Relaxed structures from a DFT study of these cases:
- HfCl4 adsorbed on a full inhibitor layer of acetylacetone (enol) (bound by Hacac + OH* → C5H7O2* + H2O; 2.5 per nm²) on a disordered RuO2 layer on Ru(0001), with 3.8 OH per nm² (a model of ruthenium's native oxide)
- the reaction O-H* + HfCl4 → O-HfCl3* + HCl at a full inhibitor layer of acetylacetone (enol) (bound by Hacac + OH* → C5H7O2* + H2O; 2.5 per nm²) on a disordered RuO2 layer on Ru(0001), with 3.8 OH per nm² (a model of ruthenium's native oxide)
- the reaction HfCl4 → HfCl3* + Cl* at a full inhibitor layer of acetylacetone (enol) (bound by Hacac + OH* → C5H7O2* + H2O; 2.5 per nm²) on a disordered RuO2 layer on Ru(0001), with 3.8 OH per nm² (a model of ruthenium's native oxide)
- HfCl4 adsorbed on a full inhibitor layer of acetylacetone (enol) (bound by Hacac + OH* → C5H7O2* + H2O; 2.5 per nm²), less one molecule per cell, on a disordered RuO2 layer on Ru(0001), with 3.8 OH per nm² (a model of ruthenium's native oxide)
- the reaction O-H* + HfCl4 → O-HfCl3* + HCl at a full inhibitor layer of acetylacetone (enol) (bound by Hacac + OH* → C5H7O2* + H2O; 2.5 per nm²), less one molecule per cell, on a disordered RuO2 layer on Ru(0001), with 3.8 OH per nm² (a model of ruthenium's native oxide)

They can include metastable forms and reference structures, such as a clean host or a free molecule. Learned potentials proposed many of the starting structures, and made any amorphous part.

A slab (C20Cl4H30HfO39Ru91, net moment 2.9 μB), relaxed in r2SCAN+rVV10 with the first 25 atoms held:
185
Lattice="13.485 0 0 -6.7425 11.6784 0 0 0 27.5" pbc="T T F"
Ru 1.348 0.779 6
Ru 4.045 0.779 6
Ru 6.742 0.779 6
Ru 9.439 0.779 6
Ru 12.136 0.779 6
Ru 0 3.114 6
Ru 2.697 3.114 6
Ru 5.394 3.114 6
Ru 8.091 3.114 6
Ru 10.788 3.114 6
Ru -1.349 5.45 6
Ru 1.348 5.45 6
Ru 4.045 5.45 6
Ru 6.742 5.45 6
Ru 9.439 5.45 6
Ru -2.697 7.786 6
Ru 0 7.786 6
Ru 2.697 7.786 6
Ru 5.394 7.786 6
Ru 8.091 7.786 6
Ru -4.046 10.121 6
Ru -1.349 10.121 6
Ru 1.348 10.121 6
Ru 4.045 10.121 6
Ru 6.742 10.121 6
Ru 5.4 1.558 8.04
Ru 1.34 3.896 8.019
Ru 4.044 3.895 8.038
Ru 6.75 3.88 8.042
Ru 9.437 3.882 8.017
Ru -2.678 6.234 8.036
Ru -0.027 6.244 8.036
Ru 2.727 6.235 8.039
Ru -4.041 8.543 8.017
Ru 1.35 8.57 8.039
Ru 6.741 8.553 8.015
Ru -5.372 10.914 8.029
Ru -2.705 10.897 8.048
Ru 5.382 10.921 8.041
Ru 8.097 1.545 8.086
Ru 10.78 1.543 8.082
Ru 0.002 1.551 8.057
Ru 2.689 1.565 8.064
Ru -1.359 3.909 8.06
Ru 5.409 6.212 8.062
Ru 8.081 6.238 8.053
Ru -1.35 8.569 8.061
Ru 4.073 8.587 8.059
Ru -0.012 10.889 8.077
Ru 2.702 10.895 8.104
Ru 9.442 5.422 10.045
Ru 1.347 5.522 10.016
Ru 6.792 10.271 10.032
Ru 4.055 0.866 10.123
Ru 8.121 3.047 10.137
Ru 5.418 3.076 10.117
Ru 10.751 3.097 10.067
Ru -0.03 3.187 10.066
Ru 2.635 3.159 10.121
Ru 4.098 5.438 10.138
Ru 6.774 5.366 10.127
Ru 5.413 7.679 10.137
Ru -2.687 7.77 10.126
Ru -0.008 7.804 10.119
Ru 2.775 7.79 10.087
Ru 8.191 7.782 10.122
Ru -4.059 10.109 10.082
Ru 6.699 0.737 10.159
Ru 1.326 0.821 10.152
Ru 9.426 0.858 10.228
Ru 12.182 0.854 10.209
Ru -1.298 5.449 10.23
Ru 1.237 10.022 10.177
Ru 4.23 10.044 10.239
Ru -1.379 10.091 10.169
O 2.615 10.78 11.367
O -0.658 4.221 11.774
O 4.023 1.234 12.029
O 8.774 2.35 12.03
O 9.508 5.066 11.958
O 1.22 6.036 11.978
O 5.681 7.311 12.03
O 2.97 7.94 12.039
O -2.428 10.103 12.032
O 6.655 0.565 12.133
O 1.183 0.986 12.133
O 2.233 3.405 12.052
O 8.471 7.695 12.101
O 5.023 9.879 12.123
O 11.979 1.191 12.184
O 6.836 4.821 12.204
Ru 6.791 8.879 12.175
O 4.132 5.236 12.316
Ru 6.388 11.33 12.298
Ru -4.006 11.504 12.261
Ru 6.838 2.534 12.382
Ru 4.097 3.202 12.384
Ru -0.207 7.443 12.659
Ru -2.931 8.116 12.745
Ru 1.807 9.387 12.736
Ru -2.175 5.381 12.763
O -5.532 10.294 12.759
Ru -0.63 10.382 12.774
Ru 0.903 4.466 13.103
Ru 8.217 5.888 13.162
Ru 2.711 6.391 13.21
Ru 5.731 5.982 13.45
O 5.426 2.814 13.558
O -1.289 8.645 13.634
O 10.973 3.642 13.657
O -0.513 5.791 13.745
O -3.391 6.521 13.791
O 0.226 2.976 13.889
O 1.345 7.842 13.944
Ru 12.122 2.036 14.071
O 0.735 10.395 14.105
O 2.951 0.359 14.237
Ru 9.209 2.779 14.151
O 8.239 4.357 14.243
O -3.77 9.297 14.19
O 10.419 1.366 14.285
O 2.491 4.714 14.332
O 7.129 7.031 14.268
O 4.283 7.056 14.303
Cl 3.462 9.968 14.376
O 12.918 0.203 14.506
O 7.641 1.623 14.67
H 5.234 0.935 15.001
H 7.103 9.566 14.991
O 5.352 4.861 15.173
H 4.107 6.906 15.251
H 2.51 4.649 15.359
C 2.746 0.123 15.473
C -3.808 9.325 15.462
H 5.471 9.337 15.609
Hf 1.437 9.252 15.74
C 6.149 11.346 15.69
C 7.051 1.672 15.809
C 6.408 9.879 15.767
C 5.813 0.857 15.921
H 1.576 1.835 15.913
H 3.283 2.098 16.04
O -1.21 2.603 15.995
H -2.979 7.422 15.953
H 8.759 7.516 16.001
O 9.582 3.202 16.08
H 7.754 5.415 16.124
C -3.965 10.561 16.109
H -0.667 11.485 16.071
C -3.811 8.059 16.249
C 2.502 1.372 16.262
C 5.653 5.05 16.406
H 6.8 6.817 16.595
Cl -0.654 8.799 16.717
H 6.808 9.603 16.741
C 12.662 0.397 16.845
H 5.218 1.173 16.775
O 2.586 4.313 16.772
C 6.936 5.746 16.761
Cl 2.672 7.518 16.846
C -0.998 1.79 16.944
C 7.508 2.375 16.919
C 8.738 3.017 17.019
H -4.082 10.552 17.184
H 2.445 1.195 17.336
H -3.77 8.255 17.319
Cl 2.048 10.953 17.27
C 4.857 4.668 17.496
C 3.483 4.352 17.642
H 6.906 2.318 17.814
H 7.183 5.596 17.81
H 5.982 11.529 17.777
H 9.78 4.431 18.234
C -0.846 2.438 18.286
H -1.348 3.402 18.297
H 0.221 2.621 18.447
C 9.185 3.527 18.357
H 5.373 4.754 18.443
H 9.811 2.765 18.828
H 8.337 3.715 19.012
H 12.277 1.795 19.087
H 2.355 3.235 19.073
C 3.013 4.104 19.061
H 2.418 4.965 19.377
H 3.826 3.955 19.77

A slab (C20H30O39Ru91, net moment 2.3 μB), relaxed in r2SCAN+rVV10 with the first 25 atoms held:
180
Lattice="13.485 0 0 -6.7425 11.6784 0 0 0 27.5" pbc="T T F"
Ru 1.348 0.779 6
Ru 4.045 0.779 6
Ru 6.742 0.779 6
Ru 9.439 0.779 6
Ru 12.136 0.779 6
Ru 0 3.114 6
Ru 2.697 3.114 6
Ru 5.394 3.114 6
Ru 8.091 3.114 6
Ru 10.788 3.114 6
Ru -1.349 5.45 6
Ru 1.348 5.45 6
Ru 4.045 5.45 6
Ru 6.742 5.45 6
Ru 9.439 5.45 6
Ru -2.697 7.786 6
Ru 0 7.786 6
Ru 2.697 7.786 6
Ru 5.394 7.786 6
Ru 8.091 7.786 6
Ru -4.046 10.121 6
Ru -1.349 10.121 6
Ru 1.348 10.121 6
Ru 4.045 10.121 6
Ru 6.742 10.121 6
Ru 5.393 1.561 8.035
Ru 1.341 3.893 8.017
Ru 4.043 3.899 8.042
Ru 6.75 3.882 8.045
Ru 9.438 3.888 8.018
Ru -2.675 6.234 8.04
Ru -0.029 6.245 8.033
Ru 2.73 6.235 8.037
Ru -4.04 8.544 8.02
Ru 1.353 8.57 8.029
Ru 6.741 8.553 8.017
Ru -5.374 10.911 8.032
Ru 5.381 10.918 8.049
Ru 0.002 1.547 8.054
Ru 8.099 1.546 8.08
Ru 10.78 1.544 8.077
Ru 2.687 1.563 8.064
Ru -1.357 3.91 8.057
Ru 5.408 6.213 8.066
Ru 8.081 6.239 8.053
Ru -1.348 8.576 8.064
Ru 4.077 8.587 8.065
Ru -2.707 10.896 8.059
Ru -0.018 10.89 8.069
Ru 2.704 10.894 8.11
Ru 9.442 5.428 10.045
Ru 1.346 5.514 10.002
Ru 6.788 10.267 10.043
Ru 1.32 0.819 10.148
Ru 6.695 0.751 10.135
Ru 4.055 0.859 10.123
Ru 5.401 3.082 10.109
Ru 8.131 3.056 10.122
Ru 10.75 3.097 10.063
Ru -0.026 3.18 10.06
Ru 2.636 3.161 10.118
Ru 4.102 5.432 10.146
Ru 6.774 5.37 10.129
Ru 5.413 7.675 10.149
Ru -2.679 7.772 10.133
Ru -0.002 7.805 10.111
Ru 2.78 7.785 10.087
Ru 8.188 7.784 10.128
Ru -4.067 10.106 10.09
Ru 9.427 0.854 10.219
Ru 12.176 0.855 10.203
Ru 1.227 10.026 10.151
Ru -1.381 10.106 10.191
Ru -1.3 5.454 10.254
Ru 4.224 10.038 10.257
O 2.606 10.753 11.36
O -0.671 4.162 11.766
O 4.026 1.208 12.043
O 8.769 2.377 12.024
O 9.502 5.085 11.959
O 1.229 5.944 11.959
O 6.65 0.628 12.099
O 1.168 0.975 12.125
O 2.264 3.366 12.071
O 5.64 7.327 12.056
O 8.469 7.723 12.107
O 3.014 7.879 12.063
O -2.386 10.151 12.076
O 11.958 1.194 12.179
O 6.841 4.872 12.216
Ru 6.769 8.885 12.196
O 4.977 9.892 12.195
Ru 6.365 11.328 12.303
Ru -4.014 11.498 12.278
Ru 6.837 2.588 12.4
Ru 4.135 3.158 12.407
O 4.177 5.188 12.368
Ru -0.202 7.347 12.602
Ru 1.763 9.262 12.645
Ru -2.886 8.153 12.737
Ru -2.188 5.357 12.766
O -5.555 10.296 12.787
Ru -0.54 10.465 12.768
Ru 0.875 4.391 13.102
Ru 8.234 5.919 13.172
Ru 2.714 6.334 13.204
Ru 5.757 6.016 13.481
O 5.441 2.82 13.621
O -1.2 8.647 13.571
O 10.937 3.616 13.676
O -0.515 5.719 13.744
O -3.363 6.549 13.78
O 1.34 7.702 13.785
O 0.965 10.419 13.848
O 0.18 2.928 13.907
Ru 12.067 2.001 14.07
Ru 9.166 2.738 14.122
O 8.266 4.359 14.22
O -3.723 9.337 14.201
O 2.86 0.431 14.276
O 10.363 1.301 14.262
O 7.15 7.076 14.29
O 2.405 4.686 14.391
O 4.221 6.965 14.415
O 12.845 0.159 14.472
O 7.639 1.508 14.625
H 5.232 9.359 14.9
H 5.309 0.63 15.006
H 6.978 9.432 15.132
O 5.615 4.95 15.242
H 2.296 4.972 15.329
H 4.01 6.535 15.289
C 2.686 0.169 15.505
C -3.671 9.387 15.468
C 6.021 9.745 15.556
C 5.938 11.228 15.604
C 7.141 1.358 15.79
H -0.425 11.085 15.79
C 5.965 0.439 15.858
H 1.604 1.945 15.943
H -2.303 7.84 15.948
O -1.235 2.495 16.036
H -3.979 7.355 16.02
O 9.526 3.107 16.079
C -3.972 10.593 16.124
H 3.326 2.065 16.239
H 8.129 5.209 16.152
C 2.463 1.4 16.345
C -3.297 8.173 16.257
C 5.989 5.116 16.45
H 5.905 9.299 16.542
O 3.121 5.717 16.57
H 7.342 6.705 16.626
C 12.477 0.233 16.793
H 5.41 0.562 16.787
C 7.355 5.624 16.793
C 12.42 1.633 16.948
C 7.63 1.95 16.954
C 8.777 2.735 17.04
H -4.04 10.571 17.204
H -3.304 8.373 17.327
H 2.306 1.163 17.398
C 5.106 4.859 17.517
C 3.718 5.082 17.483
H 5.726 11.318 17.697
H 7.573 5.449 17.846
H 7.1 1.746 17.874
C -0.851 2.205 18.32
H 2.172 3.868 18.267
H 9.823 4.105 18.302
H -1.27 3.206 18.381
C 9.233 3.196 18.397
H 0.227 2.276 18.495
H 5.548 4.632 18.48
C 2.875 4.616 18.645
H 9.859 2.421 18.845
H 2.28 5.446 19.028
H 12.219 1.561 19.094
H 8.385 3.362 19.059
H 3.463 4.173 19.447

A slab (C20Cl4H30HfO39Ru91, net moment 3.3 μB), relaxed in r2SCAN+rVV10 with the first 25 atoms held:
185
Lattice="13.485 0 0 -6.7425 11.6784 0 0 0 27.5" pbc="T T F"
Ru 1.348 0.779 6
Ru 4.045 0.779 6
Ru 6.742 0.779 6
Ru 9.439 0.779 6
Ru 12.136 0.779 6
Ru 0 3.114 6
Ru 2.697 3.114 6
Ru 5.394 3.114 6
Ru 8.091 3.114 6
Ru 10.788 3.114 6
Ru -1.349 5.45 6
Ru 1.348 5.45 6
Ru 4.045 5.45 6
Ru 6.742 5.45 6
Ru 9.439 5.45 6
Ru -2.697 7.786 6
Ru 0 7.786 6
Ru 2.697 7.786 6
Ru 5.394 7.786 6
Ru 8.091 7.786 6
Ru -4.046 10.121 6
Ru -1.349 10.121 6
Ru 1.348 10.121 6
Ru 4.045 10.121 6
Ru 6.742 10.121 6
Ru 5.395 1.555 8.031
Ru 1.345 3.89 8.026
Ru 4.041 3.899 8.049
Ru 6.74 3.89 8.014
Ru 9.439 3.895 8.012
Ru -2.672 6.235 8.037
Ru -0.026 6.244 8.035
Ru 2.73 6.237 8.039
Ru -4.037 8.546 8.026
Ru 1.354 8.571 8.04
Ru 6.744 8.554 8.016
Ru -5.371 10.911 8.029
Ru 5.38 10.922 8.047
Ru -0.001 1.548 8.056
Ru 8.095 1.535 8.066
Ru 10.781 1.543 8.077
Ru 2.693 1.562 8.064
Ru -1.354 3.908 8.064
Ru 5.407 6.215 8.058
Ru 8.085 6.243 8.05
Ru -1.345 8.581 8.083
Ru 4.075 8.586 8.063
Ru -2.698 10.889 8.064
Ru -0.024 10.885 8.079
Ru 2.704 10.89 8.096
Ru 9.449 5.437 10.04
Ru 1.353 5.511 10.012
Ru 6.786 10.272 10.034
Ru 1.321 0.817 10.131
Ru 6.702 0.751 10.146
Ru 4.064 0.853 10.134
Ru 5.401 3.085 10.084
Ru 8.121 3.05 10.075
Ru 10.74 3.104 10.064
Ru -0.022 3.177 10.068
Ru 2.647 3.159 10.126
Ru 4.105 5.432 10.138
Ru 6.783 5.365 10.108
Ru 5.417 7.673 10.139
Ru -2.678 7.772 10.136
Ru 0.001 7.794 10.129
Ru 2.79 7.777 10.1
Ru 8.196 7.781 10.134
Ru -4.071 10.114 10.093
Ru 9.419 0.878 10.217
Ru 12.17 0.852 10.215
Ru -1.292 5.442 10.243
Ru 1.232 10.021 10.162
Ru 4.228 10.034 10.247
Ru -1.378 10.095 10.266
O 2.622 10.739 11.365
O 8.845 2.34 11.807
O -0.627 4.156 11.777
O 9.536 5.083 11.951
O 1.265 5.947 11.986
O 5.689 7.306 12.035
O 6.76 0.655 12.119
O 1.156 0.969 12.091
O 4.056 1.205 12.064
O 2.334 3.339 12.085
O 8.479 7.712 12.118
O 3.011 7.83 12.079
O -2.348 10.199 12.115
O 11.916 1.179 12.213
O 6.888 4.862 12.188
Ru 6.784 8.881 12.174
O 4.983 9.868 12.181
O 4.197 5.171 12.335
Ru 6.358 11.324 12.297
Ru -4.002 11.513 12.292
Ru 6.952 2.611 12.405
Ru 4.221 3.129 12.424
Ru -0.173 7.363 12.617
Ru 1.85 9.298 12.609
O -5.551 10.295 12.747
Ru -2.159 5.342 12.768
Ru -2.841 8.174 12.764
Ru -0.483 10.545 12.867
Ru 0.939 4.382 13.096
Ru 8.26 5.913 13.177
Ru 2.754 6.274 13.241
Ru 5.778 6.001 13.434
O 5.564 2.878 13.626
O -1.162 8.65 13.593
O 11.01 3.635 13.704
O -0.483 5.744 13.708
O -3.322 6.545 13.776
O 0.257 2.889 13.878
O 1.096 10.401 13.855
O 1.394 7.705 14.018
Ru 12.135 2.001 14.078
O 8.264 4.332 14.195
O -3.757 9.347 14.16
O 2.54 0.459 14.269
O 7.186 7.008 14.336
O 4.302 7.075 14.293
O 12.843 0.132 14.428
O 2.477 4.587 14.432
O 10.424 1.422 14.569
Ru 9.351 2.928 14.631
Cl -1.324 11.588 14.728
H 5.256 9.326 14.784
H 7.01 9.393 15.017
H 4.16 6.806 15.222
H 2.128 4.763 15.323
O 5.385 5.049 15.339
C -3.857 9.366 15.431
C 6.05 9.687 15.446
C 2.509 0.16 15.497
C 5.969 11.164 15.547
O 7.987 1.88 15.675
H 8.975 7.424 15.926
H 1.666 2.056 16.009
H -2.766 7.612 15.964
Hf 1.406 7.643 16.014
O -1.064 2.433 16.066
H 7.854 5.136 16.076
C -4.153 10.567 16.086
O 10.015 3.855 16.218
C -3.706 8.104 16.215
H 3.387 1.898 16.314
C 2.429 1.373 16.389
H 5.934 9.209 16.416
C 5.756 5.244 16.519
Cl 0.28 5.558 16.633
O 3.047 6.498 16.574
Cl 2.853 9.467 16.597
C 12.553 0.138 16.754
C 12.552 1.532 16.949
C 8.076 1.713 16.933
C 7.194 5.402 16.893
Cl -0.403 8.801 16.984
H 0.644 11.395 17.019
H 7.363 6.447 17.168
H -4.227 10.529 17.164
H 6.14 0.909 17.256
H -3.741 8.298 17.286
H 2.237 1.117 17.43
C 9.73 3.509 17.422
C 7.176 0.672 17.506
C 4.841 5.379 17.623
C 3.618 5.999 17.64
H 5.792 11.198 17.641
C 8.915 2.452 17.797
H 7.407 4.796 17.776
H -2.132 4.693 18.134
H -0.413 3.071 18.331
C -0.751 2.038 18.352
C 10.336 4.434 18.431
H 9.761 5.365 18.426
H 7.295 0.576 18.583
H 5.262 5.166 18.598
H -0.041 1.418 18.899
H 11.776 1.986 18.876
H 8.83 2.246 18.855
H 1.899 5.787 18.864
C 2.893 6.236 18.926
H 2.755 7.313 19.066
H 10.316 4.014 19.435
H 3.427 5.828 19.782

A slab (C20Cl4H30HfO39Ru91, net moment 2.2 μB), relaxed in r2SCAN+rVV10 with the first 25 atoms held:
185
Lattice="13.485 0 0 -6.7425 11.6784 0 0 0 27.5" pbc="T T F"
Ru 1.348 0.779 6
Ru 4.045 0.779 6
Ru 6.742 0.779 6
Ru 9.439 0.779 6
Ru 12.136 0.779 6
Ru 0 3.114 6
Ru 2.697 3.114 6
Ru 5.394 3.114 6
Ru 8.091 3.114 6
Ru 10.788 3.114 6
Ru -1.349 5.45 6
Ru 1.348 5.45 6
Ru 4.045 5.45 6
Ru 6.742 5.45 6
Ru 9.439 5.45 6
Ru -2.697 7.786 6
Ru 0 7.786 6
Ru 2.697 7.786 6
Ru 5.394 7.786 6
Ru 8.091 7.786 6
Ru -4.046 10.121 6
Ru -1.349 10.121 6
Ru 1.348 10.121 6
Ru 4.045 10.121 6
Ru 6.742 10.121 6
Ru 5.398 1.551 8.023
Ru 1.348 3.886 8.03
Ru 6.744 3.883 8.015
Ru 9.425 3.884 8.026
Ru -2.669 6.234 8.036
Ru -0.031 6.241 8.037
Ru 2.726 6.237 8.041
Ru 5.401 6.22 8.048
Ru 8.089 6.248 8.039
Ru -4.038 8.549 8.031
Ru 1.352 8.573 8.04
Ru 6.747 8.555 8.016
Ru -5.372 10.913 8.025
Ru 5.381 10.925 8.044
Ru 8.091 1.541 8.073
Ru 10.79 1.544 8.066
Ru 0.001 1.552 8.057
Ru 2.699 1.571 8.071
Ru -1.357 3.91 8.07
Ru 4.044 3.899 8.054
Ru -1.347 8.584 8.083
Ru 4.074 8.587 8.061
Ru -2.7 10.89 8.063
Ru -0.028 10.886 8.079
Ru 2.698 10.878 8.076
Ru 9.448 5.448 10.032
Ru 1.344 5.512 10.016
Ru 6.786 10.279 10.026
Ru 1.331 0.82 10.129
Ru 4.081 0.848 10.133
Ru 6.721 0.759 10.146
Ru 8.098 3.033 10.14
Ru 5.391 3.087 10.071
Ru 10.717 3.084 10.076
Ru -0.026 3.181 10.072
Ru 4.1 5.444 10.135
Ru 6.781 5.391 10.076
Ru 5.414 7.679 10.139
Ru -2.677 7.768 10.138
Ru 0.001 7.795 10.126
Ru 2.786 7.783 10.099
Ru 8.193 7.781 10.139
Ru -4.077 10.124 10.09
Ru 9.449 0.859 10.172
Ru 12.184 0.851 10.211
Ru 2.658 3.154 10.18
Ru 1.229 10.022 10.159
Ru 4.225 10.048 10.242
Ru -1.298 5.454 10.286
Ru -1.383 10.105 10.278
O 2.621 10.731 11.358
O 9.199 2.294 11.668
O -0.637 4.147 11.784
O 9.517 5.094 11.93
O 1.251 5.936 11.991
O 6.908 0.676 12.119
O 1.192 0.982 12.095
O 4.092 1.21 12.062
O 2.311 3.332 12.103
O 6.838 5.09 12.064
O 5.619 7.396 12.063
O 8.465 7.725 12.137
O 2.998 7.83 12.078
O -2.339 10.203 12.125
O 11.925 1.172 12.205
Ru 6.782 8.915 12.169
O 4.995 9.917 12.171
O 4.174 5.199 12.309
Ru 6.399 11.345 12.291
Ru -3.967 11.523 12.306
Ru 4.226 3.152 12.39
Ru -0.186 7.351 12.608
Ru 1.842 9.292 12.6
Ru 7.422 2.523 12.723
O -5.519 10.303 12.743
Ru -2.183 5.311 12.786
Ru -2.837 8.168 12.771
Ru -0.464 10.559 12.855
Ru 0.92 4.381 13.116
Ru 8.231 5.92 13.141
Ru 2.735 6.279 13.245
O 5.714 2.914 13.399
Ru 5.745 6.055 13.411
O -1.156 8.656 13.586
O 10.942 3.585 13.683
O -0.511 5.733 13.714
O -3.331 6.521 13.775
O 1.112 10.414 13.844
O 0.232 2.889 13.879
O 8.096 4.089 13.889
Ru 12.093 2.006 14.045
O 1.375 7.709 14.019
O -3.747 9.337 14.172
O 2.565 0.454 14.283
O 4.264 7.089 14.323
O 12.857 0.149 14.416
O 2.448 4.594 14.449
O 7.184 6.94 14.38
O 10.386 1.414 14.555
Ru 9.283 2.852 14.687
Cl -1.266 11.67 14.708
H 5.284 9.325 14.8
H 7.043 9.425 14.993
H 4.118 6.794 15.243
H 2.105 4.784 15.338
O 5.307 4.999 15.266
C -3.823 9.359 15.445
C 6.087 9.704 15.441
C 2.534 0.153 15.511
C 5.979 11.182 15.533
O 7.996 1.861 15.83
H 9.019 7.412 15.943
H 1.65 2.03 16.013
O -1.146 2.444 16.039
H 7.762 4.98 16.002
H -2.724 7.604 15.964
Hf 1.393 7.671 16.016
C -4.108 10.561 16.101
O 9.915 3.97 16.193
C -3.662 8.096 16.225
H 3.371 1.908 16.34
C 2.423 1.363 16.402
C 5.679 5.165 16.45
H 5.999 9.229 16.415
Cl 0.212 5.62 16.633
O 3.001 6.477 16.58
Cl 2.888 9.453 16.607
C 12.528 0.157 16.737
C 7.119 5.33 16.8
C 12.48 1.552 16.928
H 7.308 6.397 16.949
Cl -0.387 8.885 16.969
C 8.104 1.789 17.098
H -4.172 10.524 17.18
H -3.686 8.288 17.297
H 6.225 0.838 17.378
H 2.222 1.103 17.44
C 9.693 3.681 17.428
H 0.85 11.439 17.391
C 4.774 5.269 17.565
C 3.566 5.92 17.619
H 5.769 11.22 17.626
C 7.252 0.742 17.734
H 7.338 4.821 17.738
C 8.927 2.616 17.889
H -2.154 4.889 18.052
C -0.872 2.071 18.331
H -0.501 3.094 18.307
H 9.751 5.599 18.314
C 10.314 4.662 18.373
H 5.198 5.011 18.527
H 7.288 0.785 18.821
H 11.626 2.068 18.802
H -0.214 1.439 18.925
H 1.856 5.7 18.851
C 2.86 6.124 18.92
H 8.877 2.473 18.96
H 2.746 7.198 19.101
H 10.301 4.307 19.402
H 3.393 5.673 19.754

A slab (C20H30O39Ru91, net moment 2.2 μB), relaxed in r2SCAN+rVV10 with the first 25 atoms held:
180
Lattice="13.485 0 0 -6.7425 11.6784 0 0 0 27.5" pbc="T T F"
Ru 1.348 0.779 6
Ru 4.045 0.779 6
Ru 6.742 0.779 6
Ru 9.439 0.779 6
Ru 12.136 0.779 6
Ru 0 3.114 6
Ru 2.697 3.114 6
Ru 5.394 3.114 6
Ru 8.091 3.114 6
Ru 10.788 3.114 6
Ru -1.349 5.45 6
Ru 1.348 5.45 6
Ru 4.045 5.45 6
Ru 6.742 5.45 6
Ru 9.439 5.45 6
Ru -2.697 7.786 6
Ru 0 7.786 6
Ru 2.697 7.786 6
Ru 5.394 7.786 6
Ru 8.091 7.786 6
Ru -4.046 10.121 6
Ru -1.349 10.121 6
Ru 1.348 10.121 6
Ru 4.045 10.121 6
Ru 6.742 10.121 6
Ru 5.398 1.551 8.022
Ru 1.347 3.883 8.03
Ru 6.745 3.886 8.018
Ru 9.426 3.883 8.026
Ru -2.669 6.233 8.038
Ru -0.033 6.239 8.036
Ru 2.728 6.235 8.04
Ru 8.087 6.247 8.04
Ru -4.039 8.548 8.024
Ru 1.352 8.571 8.032
Ru 6.746 8.556 8.017
Ru -5.374 10.915 8.026
Ru 5.381 10.927 8.05
Ru 8.09 1.546 8.076
Ru 10.79 1.54 8.068
Ru 0.001 1.552 8.063
Ru 2.695 1.571 8.076
Ru -1.357 3.911 8.068
Ru 4.044 3.901 8.058
Ru 5.401 6.223 8.054
Ru -1.348 8.578 8.065
Ru 4.078 8.591 8.065
Ru -2.707 10.897 8.058
Ru -0.021 10.89 8.073
Ru 2.699 10.876 8.081
Ru 9.447 5.444 10.034
Ru 1.346 5.51 10.007
Ru 6.786 10.281 10.032
Ru 6.717 0.757 10.144
Ru 4.088 0.851 10.13
Ru 8.111 3.041 10.144
Ru 5.387 3.091 10.072
Ru 10.718 3.078 10.077
Ru -0.03 3.184 10.078
Ru 4.103 5.448 10.146
Ru 6.78 5.399 10.083
Ru 5.413 7.688 10.149
Ru -2.676 7.768 10.134
Ru 0.004 7.8 10.108
Ru 2.779 7.791 10.089
Ru 8.193 7.784 10.135
Ru -4.075 10.123 10.082
Ru 1.329 0.825 10.154
Ru 9.446 0.851 10.178
Ru 12.185 0.853 10.224
Ru 2.659 3.158 10.186
Ru 1.226 10.025 10.159
Ru -1.393 10.109 10.204
Ru -1.296 5.472 10.305
Ru 4.224 10.055 10.255
O 2.613 10.745 11.357
O 9.196 2.279 11.677
O -0.658 4.161 11.784
O 9.522 5.101 11.937
O 1.236 5.926 11.963
O 6.873 0.645 12.119
O 1.219 0.991 12.13
O 4.132 1.194 12.05
O 2.326 3.338 12.11
O 6.817 5.136 12.065
O 5.591 7.424 12.08
O 8.48 7.729 12.132
O 3.011 7.873 12.065
O -2.361 10.133 12.077
O 11.938 1.173 12.225
Ru 6.787 8.923 12.184
O 5.009 9.938 12.187
O 4.191 5.202 12.341
Ru 6.421 11.354 12.301
Ru -3.954 11.51 12.279
Ru 4.242 3.152 12.386
Ru -0.195 7.341 12.595
Ru 7.429 2.464 12.725
Ru 1.779 9.262 12.66
Ru -0.501 10.461 12.739
Ru -2.184 5.316 12.81
Ru -2.869 8.129 12.756
O -5.494 10.307 12.761
Ru 0.911 4.392 13.126
Ru 8.228 5.925 13.138
Ru 2.713 6.32 13.207
O 5.719 2.841 13.407
Ru 5.746 6.075 13.441
O -1.174 8.651 13.567
O 10.92 3.597 13.725
O -0.504 5.715 13.756
O -3.353 6.512 13.805
O 1.347 7.695 13.785
O 0.996 10.466 13.838
O 0.208 2.903 13.872
O 8.084 4.086 13.863
Ru 12.085 2.008 14.07
O 2.875 0.42 14.28
O 7.177 7.02 14.326
O -3.688 9.302 14.253
O 12.883 0.16 14.439
O 2.43 4.674 14.403
O 4.206 6.971 14.439
O 10.386 1.415 14.58
Ru 9.237 2.831 14.665
H 5.614 9.305 14.962
O 5.566 4.907 15.148
H 7.36 9.548 15.063
H 4.01 6.512 15.293
H 2.345 4.947 15.352
C 3.025 0.195 15.516
C -3.37 9.401 15.484
C 6.41 9.776 15.55
C 6.191 11.247 15.586
O 7.846 1.831 15.686
H -2.009 7.799 15.81
H 8.075 5.351 16.021
H 2.028 1.974 16.108
H 3.772 2.116 16.071
O -1.135 2.499 16.059
H -3.68 7.397 16.129
C -3.47 10.637 16.136
C -2.935 8.187 16.244
O 9.845 3.84 16.27
C 2.954 1.445 16.354
C 5.954 5.025 16.353
H 6.408 9.345 16.549
O 3.098 5.584 16.629
H 7.167 6.71 16.644
C 7.278 5.623 16.707
C 12.814 0.256 16.783
H 6.597 0.046 16.892
C -0.855 1.642 16.948
C 7.755 1.829 16.956
H -3.304 10.652 17.205
H -2.777 8.412 17.297
H 2.996 1.239 17.423
H 5.721 1.488 17.41
C 5.116 4.651 17.426
C 6.671 0.95 17.497
C 9.471 3.566 17.467
C 3.732 4.888 17.47
H 7.53 5.365 17.733
H 6.203 11.355 17.686
C 8.54 2.599 17.834
C -0.729 2.191 18.343
H -0.399 3.228 18.304
H 2.154 3.725 18.28
H -2.325 4.581 18.266
H 5.6 4.375 18.356
H 9.648 5.447 18.429
H 6.833 0.698 18.543
C 10.103 4.456 18.496
C 2.947 4.377 18.655
H 11.775 2.163 18.824
H -0.04 1.599 18.944
H 8.341 2.485 18.891
H 2.461 5.214 19.162
H 3.559 3.818 19.363
H 9.974 4.076 19.507
